Relaxed crystal structures

La3Th4Ga3 (Im-3m), relaxed in r2SCAN:
{"group": "Im-3m", "cell": {"a": 10.707}, "sites": [["La", "12d", 0.25, 0, 0.5], ["Th", "16f", 0.1657, 0.1657, 0.1657], ["Ga", "12e", 0.3357, 0, 0]]}

La3Th4Ga3 (P63mc), relaxed in r2SCAN:
{"group": "P6_3mc", "cell": {"a": 10.585, "c": 6.139}, "sites": [["Th", "2b", "1/3", "2/3", 0.04], ["Th", "6c", 0.1239, 0.8761, 0.2503], ["La", "6c", 0.532, 0.468, -0.0384], ["Ga", "6c", 0.8106, 0.1894, 0.2691]]}

La3Th4Ga3 (P4/mbm), relaxed in r2SCAN:
{"group": "P4/mbm", "cell": {"a": 7.689, "c": 20.281}, "sites": [["Th", "2a", 0, 0, 0], ["Th", "2d", 0, 0.5, 0], ["Th", "8k", 0.2584, 0.7584, 0.1123], ["Ga", "4e", 0, 0, 0.1962], ["La", "8k", 0.1638, 0.6638, 0.2695], ["Th", "4e", 0, 0, 0.3759], ["Ga", "8k", 0.3821, 0.8821, 0.3852], ["La", "4h", 0.1785, 0.6785, 0.5]]}

La3Th2Ga3 (P4/mbm), no spin, relaxed in r2SCAN:
{"group": "P4/mbm", "cell": {"a": 7.82, "c": 15.055}, "sites": [["Th", "4g", 0.3491, 0.8491, 0], ["Ga", "4e", 0, 0, 0.0927], ["La", "8k", 0.1713, 0.6713, 0.1898], ["Th", "4e", 0, 0, 0.3355], ["Ga", "8k", 0.3827, 0.8827, 0.3465], ["La", "4h", 0.1789, 0.6789, 0.5]]}

La3Th4Ga3 (P4bm), relaxed in r2SCAN:
{"group": "P4bm", "cell": {"a": 7.394, "c": 42.961}, "sites": [["Th", "4c", 0.1529, 0.6529, 0], ["La", "2a", 0, 0, 0.0535], ["Ga", "2b", 0.5, 0, 0.0637], ["La", "4c", 0.2522, 0.7522, 0.111], ["La", "2a", 0, 0, 0.1688], ["Ga", "2b", 0.5, 0, 0.1671], ["La", "4c", 0.2493, 0.7493, 0.221], ["La", "2a", 0, 0, 0.2732], ["Ga", "2b", 0.5, 0, 0.2744], ["La", "4c", 0.2545, 0.7545, 0.3315], ["La", "2a", 0, 0, 0.3886], ["Ga", "2b", 0.5, 0, 0.3781], ["La", "4c", 0.1585, 0.6585, 0.4447], ["Ga", "2a", 0, 0, 0.4787], ["Th", "4c", 0.3417, 0.8417, 0.5142], ["Ga", "2a", 0, 0, 0.5494], ["Th", "4c", 0.1585, 0.6585, 0.5838], ["Ga", "2a", 0, 0, 0.6185], ["Th", "4c", 0.3418, 0.8418, 0.6535], ["Ga", "2a", 0, 0, 0.6885], ["Th", "4c", 0.158, 0.658, 0.7229], ["Ga", "2a", 0, 0, 0.7573], ["Th", "4c", 0.3414, 0.8414, 0.7924], ["Ga", "2a", 0, 0, 0.8277], ["Th", "4c", 0.1579, 0.6579, 0.8621], ["Ga", "2a", 0, 0, 0.8962], ["Th", "4c", 0.3392, 0.8392, 0.9327], ["Ga", "2a", 0, 0, 0.9693]]}

La3Th4Ga3 (P-1), relaxed in r2SCAN:
{"group": "P-1", "cell": {"a": 6.191, "b": 6.252, "c": 61.857, "alpha": 89.04, "beta": 91.23, "gamma": 83.74}, "sites": [["La", "2i", 0.0041, 0.7469, 0.0208], ["La", "2i", 0.5041, 0.247, 0.0208], ["Ga", "2i", 0.0072, 0.2445, 0.0342], ["Ga", "2i", 0.5072, 0.7445, 0.0341], ["Ga", "2i", 0.7631, 0.4898, 0.0593], ["Ga", "2i", 0.2631, 0.9897, 0.0593], ["La", "2i", 0.2662, 0.4873, 0.0727], ["La", "2i", 0.7662, 0.9872, 0.0727], ["La", "2i", 0.7754, 0.4799, 0.1141], ["La", "2i", 0.2757, 0.9799, 0.1142], ["Ga", "2i", 0.2786, 0.4775, 0.1276], ["Ga", "2i", 0.7788, 0.9768, 0.1276], ["Ga", "2i", 0.0351, 0.7224, 0.1528], ["Ga", "2i", 0.5349, 0.2225, 0.1526], ["La", "2i", 0.0377, 0.2193, 0.1659], ["La", "2i", 0.5388, 0.7195, 0.1661], ["La", "2i", 0.0454, 0.7122, 0.208], ["La", "2i", 0.5466, 0.2147, 0.2076], ["Ga", "2i", 0.0453, 0.213, 0.2204], ["Ga", "2i", 0.5529, 0.7127, 0.2207], ["Ga", "2i", 0.8016, 0.4465, 0.2463], ["Ga", "2i", 0.3034, 0.9632, 0.2446], ["La", "2i", 0.3009, 0.4751, 0.2594], ["La", "2i", 0.8133, 0.9354, 0.2619], ["Th", "2i", 0.3192, 0.0563, 0.2935], ["Th", "2i", 0.795, 0.3664, 0.2991], ["Th", "2i", 0.2654, 0.5689, 0.3179], ["Th", "2i", 0.7443, 0.8447, 0.3276], ["Th", "2i", 0.1937, 0.0754, 0.3446], ["Th", "2i", 0.6636, 0.3452, 0.356], ["Th", "2i", 0.1196, 0.5872, 0.3714], ["Th", "2i", 0.5835, 0.8507, 0.3833], ["Th", "2i", 0.0412, 0.0985, 0.3988], ["Th", "2i", 0.5061, 0.3552, 0.4109], ["Th", "2i", 0.9638, 0.607, 0.4255], ["Th", "2i", 0.4284, 0.86, 0.4383], ["Th", "2i", 0.8852, 0.1142, 0.4528], ["Th", "2i", 0.3476, 0.3667, 0.4656], ["Th", "2i", 0.8069, 0.6206, 0.4799], ["Th", "2i", 0.2704, 0.8725, 0.4928]]}

La3Th4Ga3 (P63mc), relaxed in r2SCAN:
{"group": "P6_3mc", "cell": {"a": 10.505, "c": 6.351}, "sites": [["Th", "2b", "1/3", "2/3", 0.04], ["La", "6c", 0.1279, 0.8721, 0.2323], ["Th", "6c", 0.5354, 0.4646, -0.0385], ["Ga", "6c", 0.8058, 0.1942, 0.2584]]}

La7Ga3 (P63mc), relaxed in r2SCAN:
{"group": "P6_3mc", "cell": {"a": 10.763, "c": 6.546}, "sites": [["La", "2b", "1/3", "2/3", 0.04], ["La", "6c", 0.1258, 0.8742, 0.249], ["La", "6c", 0.5389, 0.4611, -0.0046], ["Ga", "6c", 0.811, 0.189, 0.2904]]}

La3Th4Ga3 (P21/m), relaxed in r2SCAN:
{"group": "P2_1/m", "cell": {"a": 8.117, "b": 4.573, "c": 31.916, "beta": 93.42}, "sites": [["La", "2e", 0.0021, 0.25, 0.3642], ["La", "2e", 0.0179, 0.25, 0.5431], ["La", "2e", 0.497, 0.25, 0.3275], ["La", "2e", 0.6404, 0.25, 0.463], ["La", "2e", 0.644, 0.25, 0.5969], ["La", "2e", 0.94, 0.25, 0.1078], ["Th", "2e", 0.0974, 0.25, 0.2369], ["Th", "2e", 0.1399, 0.25, 0.9854], ["Th", "2e", 0.1797, 0.25, 0.7077], ["Th", "2e", 0.2023, 0.25, 0.8141], ["Th", "2e", 0.4458, 0.25, 0.1485], ["Th", "2e", 0.5495, 0.25, 0.0353], ["Th", "2e", 0.5678, 0.25, 0.7629], ["Th", "2e", 0.7529, 0.25, 0.9321], ["Ga", "2e", 0.251, 0.25, 0.4651], ["Ga", "2e", 0.2818, 0.25, 0.6163], ["Ga", "2e", 0.3609, 0.25, 0.9027], ["Ga", "2e", 0.6801, 0.25, 0.2381], ["Ga", "2e", 0.8051, 0.25, 0.691], ["Ga", "2e", 0.834, 0.25, 0.8365]]}
